Relaxed surfaces of YReCo (Imma)

Miller indices refer to the conventional cell with roughly a = 5.4 Å, b = 5.0 Å, c = 7.6 Å. A slab's termination, or an adsorbate's site, needn't be the most stable one. Unless it was free, the lattice is the bulk crystal's, which may come from another functional.

A (101) slab (12 Co, 12 Re and 12 Y atoms, net moment 1.6 μB), relaxed in r2SCAN:
36
Lattice="5.2822 0 0 0.4709 8.8605 0 0 0 28.5914" pbc="T T F"
Co 3.146 5.989 7.908
Y 0.463 7.515 8.215
Y 2.86 2.911 8.271
Co 1.633 5.189 9.844
Re 4.316 5.168 9.805
Re 3.092 7.47 9.829
Re 1.41 0.793 9.914
Co 4.065 0.784 9.912
Re 0.212 2.969 9.926
Y 2.786 2.955 11.534
Y 5.667 7.372 11.49
Co 5.498 4.416 12.08
Co 3.088 8.849 12.078
Y 2.951 5.906 12.637
Y 5.349 1.471 12.665
Re 2.648 1.438 14.296
Re 1.45 3.659 14.308
Co 4.088 3.661 14.304
Re 5.525 5.868 14.296
Co 1.68 8.076 14.288
Re 4.318 8.078 14.283
Y 5.23 1.405 15.926
Y 2.817 5.831 15.955
Co 2.68 2.888 16.514
Co 5.551 7.321 16.511
Y 5.383 4.364 17.102
Y 2.982 8.782 17.058
Co 1.232 2.092 18.68
Re 3.887 2.083 18.678
Co 4.134 6.548 18.748
Re 5.556 8.768 18.666
Re 2.676 4.267 18.763
Re 1.451 6.569 18.787
Y 2.908 8.826 20.32
Y 5.305 4.222 20.377
Co 2.622 5.747 20.684

A (101) slab (6 Co, 6 Re and 6 Y atoms, net moment 0.7 μB), relaxed in r2SCAN with the first 8 atoms held:
18
Lattice="5.0413 0 0 2.5206 4.642 0 0 0 28.0228" pbc="T T F"
Y 3.781 3.868 11.512
Co 1.26 2.321 12.08
Y 3.781 0.774 12.649
Co 1.26 0.693 14.296
Re 2.521 3.014 14.296
Re 5.041 3.014 14.296
Y 3.781 0.612 15.942
Co 3.781 3.706 16.511
Co 3.781 0.951 7.94
Y 3.781 3.942 8.195
Re 2.497 1.619 9.862
Re 5.065 1.619 9.862
Co 6.302 3.915 9.873
Y 1.26 2.153 17.083
Co 3.781 2.068 18.715
Re 2.515 4.389 18.719
Re 5.047 4.389 18.719
Y 1.26 2.07 20.311

A (011) slab (12 Co, 12 Re and 12 Y atoms, net moment 1.6 μB), relaxed in r2SCAN:
36
Lattice="5.4987 0 0 0 9.0206 0 0 0 27.8416" pbc="T T F"
Re 0.029 4.427 7.997
Y 2.742 5.912 8.076
Y 5.497 1.27 8.173
Co 1.426 3.554 9.645
Co 4.074 3.572 9.624
Re 5.494 6.121 9.617
Re 2.745 1.402 9.784
Co 1.385 8.225 9.768
Co 4.119 8.233 9.787
Y 5.498 1.335 11.326
Y 2.75 5.846 11.265
Re 2.75 2.789 11.827
Re 0.001 7.352 11.882
Y 5.498 4.354 12.243
Y 2.751 8.828 12.409
Co 1.375 1.971 13.921
Co 4.124 1.971 13.921
Re 2.749 4.208 13.885
Co 1.375 6.481 13.921
Co 4.124 6.481 13.921
Re 0 8.755 13.956
Y 5.497 4.134 15.432
Y 2.75 8.608 15.598
Re 0 1.153 16.015
Re 2.749 5.61 15.959
Y 2.75 2.607 16.515
Y 0 7.117 16.577
Re 0.004 2.54 18.058
Co 1.365 4.737 18.074
Co 4.129 4.73 18.055
Co 1.324 0.388 18.197
Co 4.174 0.37 18.218
Re 2.754 6.841 18.225
Y 2.751 2.672 19.669
Y 0.007 7.05 19.765
Re 2.721 8.535 19.845

A (001) slab (12 Co, 12 Re and 12 Y atoms), relaxed in r2SCAN:
36
Lattice="5.4987 0 0 0 10.0825 0 0 0 26.5207" pbc="T T F"
Co 1.376 8.837 7.958
Co 4.123 8.837 7.958
Y 2.749 1.345 8.352
Y 2.749 6.273 8.352
Re 0 0.055 9.47
Re 0 7.468 9.502
Re 0 2.538 9.593
Re 0 5.027 9.564
Y 2.749 8.827 10.445
Y 2.749 3.808 10.511
Co 1.381 1.28 11.347
Co 4.118 1.28 11.347
Co 1.386 6.29 11.376
Co 4.113 6.29 11.376
Y 0 3.797 12.321
Y 0 8.812 12.276
Re 2.749 0 13.248
Re 2.749 2.521 13.26
Re 2.749 5.041 13.273
Re 2.749 7.562 13.26
Y 0 1.245 14.2
Y 0 6.312 14.245
Co 1.386 8.833 15.144
Co 4.113 8.833 15.144
Co 1.381 3.761 15.174
Co 4.118 3.761 15.174
Y 2.749 1.233 16.01
Y 2.749 6.297 16.076
Re 0 2.503 16.928
Re 0 0.015 16.957
Re 0 7.656 17.019
Re 0 4.986 17.05
Y 2.749 3.696 18.169
Y 2.75 8.851 18.168
Co 1.376 6.287 18.563
Co 4.123 6.287 18.563

A (103) slab (20 Co, 20 Re and 20 Y atoms, net moment 2.5 μB), relaxed in r2SCAN:
60
Lattice="9.4007 0 0 -2.7035 9.7133 0 0 0 26.6545" pbc="T T F"
Co -0.886 8.915 7.964
Y 6.294 0.387 8.417
Y 4.928 5.36 8.418
Y 0.212 1.501 8.81
Y -1.079 6.116 8.809
Re 3.299 0.911 8.906
Co 7.218 3.32 8.911
Re 1.272 8.207 8.904
Co 6.134 8.242 8.934
Re 2.689 3.382 8.957
Re 2.019 5.786 8.962
Co 4.92 2.682 9.941
Co 3.592 7.54 9.953
Y 0.303 4.013 10.819
Y -1.079 8.857 10.772
Re 7.225 1.997 11.001
Re 6.548 4.456 11.008
Re 5.881 6.859 11.003
Re 5.195 9.305 10.997
Co 2.52 2.013 11.094
Co 1.17 6.866 11.105
Y 4.783 0.02 11.352
Y 3.443 4.886 11.376
Co 0.098 1.342 12.127
Co -1.24 6.193 12.139
Y 4.878 2.66 13.094
Y 3.525 7.528 13.103
Re 2.405 0.67 13.317
Co 7.112 0.666 13.325
Re 1.736 3.1 13.327
Re 1.067 5.53 13.338
Co 5.762 5.534 13.33
Re 0.385 7.956 13.327
Y 7.996 3.54 13.56
Y 6.644 8.384 13.552
Co 4.713 0.007 14.515
Co 3.374 4.858 14.528
Y 0.03 1.314 15.279
Y -1.31 6.179 15.303
Co -0.401 9.046 15.55
Re 6.325 1.744 15.647
Co 0.952 4.187 15.561
Re 5.649 4.202 15.654
Re 4.975 6.608 15.657
Re 4.288 9.053 15.651
Y 3.169 2.186 15.835
Y 1.848 7.056 15.882
Co 7.953 3.518 16.714
Co 6.578 8.373 16.702
Re 1.454 0.413 17.693
Re 0.784 2.817 17.698
Co 5.655 2.879 17.743
Re 0.174 5.288 17.749
Co 4.036 7.671 17.721
Y 4.551 0.083 17.845
Y 3.26 4.698 17.844
Re -0.502 7.705 17.75
Y 7.946 0.839 18.237
Y 6.579 5.812 18.238
Co 1.655 6.997 18.691
